Relaxed structures from a DFT study of these cases:
- HfCl4 adsorbed on a full inhibitor layer of aniline (bound by aniline → C6H6N* + ½ H2; 3.9 per nm²) on bare Cu(100)
- the reaction HfCl4 → HfCl3* + Cl* at a full inhibitor layer of aniline (bound by aniline → C6H6N* + ½ H2; 3.9 per nm²) on bare Cu(100)
- HfCl4 adsorbed on a full inhibitor layer of aniline (bound by aniline → C6H6N* + ½ H2; 3.9 per nm²), less one molecule per cell, on bare Cu(100)
- the reaction HfCl4 → HfCl3* + Cl* at a full inhibitor layer of aniline (bound by aniline → C6H6N* + ½ H2; 3.9 per nm²), less one molecule per cell, on bare Cu(100)

They can include metastable forms and reference structures, such as a clean host or a free molecule. Learned potentials proposed many of the starting structures, and made any amorphous part.

A slab (C18Cl4Cu64H18HfN3), relaxed in r2SCAN+rVV10 with the first 32 atoms held:
108
Lattice="10.07 0 0 0 10.07 0 0 0 25" pbc="T T F"
Cu 1.259 1.259 6
Cu 3.776 1.259 6
Cu 6.294 1.259 6
Cu 8.811 1.259 6
Cu 1.259 3.776 6
Cu 3.776 3.776 6
Cu 6.294 3.776 6
Cu 8.811 3.776 6
Cu 1.259 6.294 6
Cu 3.776 6.294 6
Cu 6.294 6.294 6
Cu 8.811 6.294 6
Cu 1.259 8.811 6
Cu 3.776 8.811 6
Cu 6.294 8.811 6
Cu 8.811 8.811 6
Cu 0 0 7.78
Cu 2.518 0 7.78
Cu 5.035 0 7.78
Cu 7.552 0 7.78
Cu 0 2.518 7.78
Cu 2.518 2.518 7.78
Cu 5.035 2.518 7.78
Cu 7.552 2.518 7.78
Cu 0 5.035 7.78
Cu 2.518 5.035 7.78
Cu 5.035 5.035 7.78
Cu 7.552 5.035 7.78
Cu 0 7.552 7.78
Cu 2.518 7.552 7.78
Cu 5.035 7.552 7.78
Cu 7.552 7.552 7.78
Cu 1.273 1.228 9.532
Cu 8.793 1.244 9.527
Cu 1.263 3.797 9.533
Cu 3.813 1.257 9.604
Cu 6.262 1.268 9.613
Cu 3.777 3.798 9.578
Cu 6.276 3.778 9.554
Cu 8.828 3.798 9.56
Cu 1.261 6.303 9.597
Cu 3.764 6.281 9.617
Cu 6.278 6.292 9.601
Cu 8.831 6.279 9.582
Cu 1.271 8.79 9.594
Cu 3.78 8.832 9.59
Cu 6.295 8.822 9.611
Cu 8.792 8.798 9.565
Cu 0.004 2.46 11.219
Cu 2.489 2.497 11.2
Cu 7.594 2.521 11.244
Cu 7.553 0.021 11.33
Cu 10.048 0.01 11.256
Cu 7.56 5.027 11.273
Cu 5.051 7.556 11.335
Cu 10.066 7.58 11.303
Cu 2.471 0.035 11.379
Cu 5.055 0.007 11.432
Cu 5.081 2.542 11.433
Cu 10.049 4.925 11.412
Cu 2.504 5.015 11.379
Cu 5.047 5.072 11.421
Cu 7.532 7.544 11.363
Cu 2.558 7.589 11.385
N 1.281 5.118 12.937
N 4.808 3.793 12.957
H 7.482 3.576 13.192
H 3.826 3.819 13.227
H 1.179 6.102 13.153
H 1.387 2.462 13.341
Cl 8.957 7.224 13.47
C 2.414 9.724 13.54
C 3.61 0.387 13.562
H 3.588 1.467 13.636
C 2.483 8.313 13.614
H 1.456 0.143 13.674
C 4.856 9.807 13.65
C 3.711 7.652 13.755
H 1.554 7.782 13.781
H 5.727 0.35 13.864
Cl 8.672 0.492 13.862
C 4.912 8.401 13.89
H 3.729 6.588 13.97
C 6.972 3.901 14.106
C 5.576 4.006 14.112
C 1.302 4.446 14.165
C 1.382 3.052 14.263
H 6.024 6.81 14.338
N 6.072 7.829 14.318
Hf 7.75 8.753 15.131
H 8.801 4.067 15.202
C 7.723 4.163 15.242
C 4.953 4.36 15.321
H 1.148 6.26 15.323
H 3.869 4.42 15.364
C 1.241 5.18 15.363
C 1.415 2.424 15.502
H 1.48 1.344 15.556
C 7.095 4.535 16.427
C 5.706 4.619 16.458
Cl 6.541 0.104 16.554
C 1.265 4.548 16.596
C 1.36 3.163 16.678
Cl 9.057 7.736 16.783
H 7.682 4.738 17.313
H 5.197 4.884 17.378
H 1.203 5.147 17.497
H 1.385 2.665 17.638

A slab (C18Cu64H18N3), relaxed in r2SCAN+rVV10 with the first 32 atoms held:
103
Lattice="10.07 0 0 0 10.07 0 0 0 25" pbc="T T F"
Cu 1.259 1.259 6
Cu 3.776 1.259 6
Cu 6.294 1.259 6
Cu 8.811 1.259 6
Cu 1.259 3.776 6
Cu 3.776 3.776 6
Cu 6.294 3.776 6
Cu 8.811 3.776 6
Cu 1.259 6.294 6
Cu 3.776 6.294 6
Cu 6.294 6.294 6
Cu 8.811 6.294 6
Cu 1.259 8.811 6
Cu 3.776 8.811 6
Cu 6.294 8.811 6
Cu 8.811 8.811 6
Cu 0 0 7.78
Cu 2.518 0 7.78
Cu 5.035 0 7.78
Cu 7.552 0 7.78
Cu 0 2.518 7.78
Cu 2.518 2.518 7.78
Cu 5.035 2.518 7.78
Cu 7.552 2.518 7.78
Cu 0 5.035 7.78
Cu 2.518 5.035 7.78
Cu 5.035 5.035 7.78
Cu 7.552 5.035 7.78
Cu 0 7.552 7.78
Cu 2.518 7.552 7.78
Cu 5.035 7.552 7.78
Cu 7.552 7.552 7.78
Cu 8.794 1.234 9.533
Cu 1.268 1.255 9.517
Cu 6.26 3.765 9.548
Cu 8.854 3.804 9.544
Cu 3.817 1.265 9.595
Cu 6.262 1.251 9.609
Cu 1.278 3.804 9.563
Cu 3.76 3.792 9.595
Cu 1.239 6.308 9.595
Cu 3.783 6.272 9.618
Cu 6.267 6.291 9.598
Cu 8.847 6.304 9.595
Cu 1.224 8.78 9.578
Cu 3.813 8.813 9.576
Cu 6.299 8.818 9.606
Cu 8.791 8.805 9.582
Cu 2.497 2.46 11.246
Cu 7.605 2.537 11.209
Cu 10.065 2.481 11.234
Cu 7.568 4.994 11.225
Cu 0.024 0.05 11.26
Cu 7.533 7.491 11.325
Cu 2.539 7.603 11.267
Cu 2.486 10.062 11.272
Cu 4.972 0.004 11.431
Cu 7.565 0.065 11.368
Cu 5.07 2.506 11.444
Cu 5.03 5.025 11.409
Cu 10.058 4.963 11.416
Cu 2.508 5.065 11.403
Cu 5.032 7.544 11.427
Cu 10.059 7.649 11.477
N 1.247 5.285 12.95
N 4.868 3.75 12.979
H 1.452 2.621 13.235
H 7.532 3.381 13.176
H 1.188 6.275 13.18
N 8.943 7.446 13.159
H 3.9 3.772 13.291
H 8.807 6.461 13.391
C 7.782 8.134 13.371
C 7.794 9.572 13.417
C 6.509 7.478 13.534
C 6.589 0.219 13.559
C 5.34 9.631 13.606
H 8.744 10.06 13.616
H 6.5 6.41 13.717
C 5.322 8.216 13.658
H 6.627 1.285 13.75
H 4.452 0.123 13.877
H 4.403 7.7 13.92
C 7.071 3.851 14.05
C 5.681 4.041 14.078
C 1.35 4.576 14.147
C 1.468 3.179 14.177
H 8.947 4.055 15.061
C 7.878 4.224 15.118
C 5.125 4.581 15.252
H 4.049 4.72 15.31
H 1.659 1.408 15.357
C 1.573 2.49 15.376
C 1.335 5.253 15.38
H 1.229 6.334 15.383
C 7.316 4.791 16.257
C 5.933 4.95 16.317
C 1.559 3.171 16.589
C 1.436 4.558 16.576
H 7.945 5.084 17.088
H 5.474 5.373 17.203
H 1.64 2.633 17.524
H 1.418 5.108 17.511

A slab (C18Cl4Cu64H18HfN3), relaxed in r2SCAN+rVV10 with the first 32 atoms held:
108
Lattice="10.07 0 0 0 10.07 0 0 0 25" pbc="T T F"
Cu 1.259 1.259 6
Cu 3.776 1.259 6
Cu 6.294 1.259 6
Cu 8.811 1.259 6
Cu 1.259 3.776 6
Cu 3.776 3.776 6
Cu 6.294 3.776 6
Cu 8.811 3.776 6
Cu 1.259 6.294 6
Cu 3.776 6.294 6
Cu 6.294 6.294 6
Cu 8.811 6.294 6
Cu 1.259 8.811 6
Cu 3.776 8.811 6
Cu 6.294 8.811 6
Cu 8.811 8.811 6
Cu 0 0 7.78
Cu 2.518 0 7.78
Cu 5.035 0 7.78
Cu 7.552 0 7.78
Cu 0 2.518 7.78
Cu 2.518 2.518 7.78
Cu 5.035 2.518 7.78
Cu 7.552 2.518 7.78
Cu 0 5.035 7.78
Cu 2.518 5.035 7.78
Cu 5.035 5.035 7.78
Cu 7.552 5.035 7.78
Cu 0 7.552 7.78
Cu 2.518 7.552 7.78
Cu 5.035 7.552 7.78
Cu 7.552 7.552 7.78
Cu 1.252 1.247 9.531
Cu 1.249 8.808 9.527
Cu 8.788 1.221 9.573
Cu 3.808 1.261 9.584
Cu 6.277 1.255 9.619
Cu 1.264 3.799 9.558
Cu 3.769 3.81 9.582
Cu 6.278 3.764 9.564
Cu 8.839 3.791 9.555
Cu 1.263 6.297 9.564
Cu 3.783 6.282 9.636
Cu 6.26 6.293 9.595
Cu 8.848 6.303 9.59
Cu 3.804 8.805 9.585
Cu 6.29 8.816 9.598
Cu 8.785 8.809 9.592
Cu 2.503 2.487 11.224
Cu 10.053 2.48 11.237
Cu 7.59 5.036 11.222
Cu 2.517 0.033 11.274
Cu 10.051 0.027 11.312
Cu 7.596 2.515 11.281
Cu 7.548 7.517 11.348
Cu 2.534 7.587 11.288
Cu 10.033 7.559 11.315
Cu 5.016 0.024 11.405
Cu 7.546 0.003 11.426
Cu 5.023 2.522 11.407
Cu 5.085 5.026 11.444
Cu 10.048 4.997 11.441
Cu 2.513 5.06 11.386
Cu 5.045 7.528 11.434
H 1.304 2.499 13.002
N 4.891 3.78 12.989
N 1.281 5.194 12.956
H 7.578 4.002 13.081
Cl 1.208 8.712 13.08
H 3.927 3.75 13.316
H 1.243 6.159 13.275
C 5.812 7.385 13.534
C 4.796 8.367 13.51
C 5.117 9.75 13.549
C 6.469 0.079 13.584
C 7.171 7.791 13.741
H 3.769 8.063 13.677
C 7.495 9.172 13.674
H 4.341 0.401 13.79
H 6.717 1.117 13.768
H 5.551 6.356 13.762
H 8.527 9.477 13.834
C 1.427 2.974 13.985
C 7.122 3.604 13.998
C 5.724 3.487 14.073
C 1.409 4.374 14.08
H 7.975 5.955 14.145
N 8.109 6.946 14.333
H 9.022 3.302 14.943
H 1.526 1.087 14.979
C 7.946 3.209 15.046
C 1.531 2.164 15.105
C 5.184 3.009 15.281
H 4.106 2.927 15.379
C 1.522 4.928 15.367
H 1.52 6.01 15.476
C 7.395 2.7 16.216
Hf 8.249 7.805 16.181
C 6.008 2.619 16.325
C 1.623 2.73 16.373
Cl 10.005 9.314 16.43
C 1.621 4.118 16.489
Cl 6.243 8.7 16.949
H 8.036 2.388 17.031
H 5.559 2.236 17.235
H 1.693 2.101 17.252
H 1.692 4.58 17.466
Cl 8.708 5.986 17.518

A slab (C18Cl4Cu64H18HfN3), relaxed in r2SCAN+rVV10 with the first 32 atoms held:
108
Lattice="10.07 0 0 0 10.07 0 0 0 25" pbc="T T F"
Cu 1.259 1.259 6
Cu 3.776 1.259 6
Cu 6.294 1.259 6
Cu 8.811 1.259 6
Cu 1.259 3.776 6
Cu 3.776 3.776 6
Cu 6.294 3.776 6
Cu 8.811 3.776 6
Cu 1.259 6.294 6
Cu 3.776 6.294 6
Cu 6.294 6.294 6
Cu 8.811 6.294 6
Cu 1.259 8.811 6
Cu 3.776 8.811 6
Cu 6.294 8.811 6
Cu 8.811 8.811 6
Cu 0 0 7.78
Cu 2.518 0 7.78
Cu 5.035 0 7.78
Cu 7.552 0 7.78
Cu 0 2.518 7.78
Cu 2.518 2.518 7.78
Cu 5.035 2.518 7.78
Cu 7.552 2.518 7.78
Cu 0 5.035 7.78
Cu 2.518 5.035 7.78
Cu 5.035 5.035 7.78
Cu 7.552 5.035 7.78
Cu 0 7.552 7.78
Cu 2.518 7.552 7.78
Cu 5.035 7.552 7.78
Cu 7.552 7.552 7.78
Cu 1.251 1.247 9.53
Cu 1.249 8.807 9.526
Cu 8.786 1.22 9.574
Cu 3.808 1.261 9.582
Cu 6.277 1.254 9.62
Cu 1.263 3.799 9.558
Cu 3.769 3.81 9.582
Cu 6.277 3.764 9.564
Cu 8.838 3.791 9.554
Cu 1.263 6.296 9.564
Cu 3.783 6.282 9.637
Cu 6.26 6.295 9.596
Cu 8.847 6.304 9.591
Cu 3.805 8.804 9.583
Cu 6.293 8.817 9.6
Cu 8.783 8.809 9.594
Cu 2.502 2.486 11.223
Cu 10.052 2.479 11.237
Cu 7.587 5.036 11.222
Cu 2.516 0.033 11.27
Cu 10.054 0.026 11.309
Cu 7.594 2.518 11.28
Cu 2.534 7.586 11.288
Cu 10.033 7.557 11.314
Cu 5.013 0.022 11.403
Cu 7.546 0.006 11.434
Cu 5.022 2.522 11.406
Cu 5.084 5.028 11.445
Cu 10.046 4.995 11.442
Cu 2.511 5.058 11.388
Cu 5.045 7.531 11.434
Cu 7.548 7.517 11.355
H 1.297 2.493 13.002
N 4.886 3.778 12.989
N 1.279 5.189 12.957
H 7.571 4.005 13.088
Cl 1.208 8.695 13.078
H 3.921 3.749 13.314
H 1.243 6.154 13.278
C 5.802 7.403 13.534
C 4.805 8.404 13.507
C 5.15 9.781 13.549
C 6.509 0.085 13.585
C 7.169 7.784 13.738
H 3.772 8.119 13.672
C 7.517 9.16 13.671
H 4.387 0.446 13.79
H 6.775 1.118 13.774
H 5.522 6.379 13.764
H 8.554 9.445 13.831
C 1.414 2.968 13.986
C 7.113 3.602 14.002
C 5.716 3.482 14.074
C 1.398 4.367 14.081
H 7.952 5.935 14.136
N 8.092 6.924 14.333
H 1.501 1.08 14.98
H 9.012 3.302 14.951
C 1.511 2.157 15.106
C 7.937 3.205 15.051
C 5.174 2.999 15.279
H 4.096 2.915 15.375
C 1.506 4.921 15.369
H 1.507 6.003 15.479
C 7.384 2.688 16.216
Hf 8.248 7.77 16.183
C 5.997 2.604 16.323
C 1.596 2.722 16.375
Cl 10.038 9.239 16.428
C 1.597 4.11 16.491
Cl 6.261 8.708 16.947
H 8.024 2.372 17.031
H 5.546 2.216 17.229
H 1.661 2.092 17.254
H 1.665 4.571 17.469
Cl 8.665 5.947 17.528
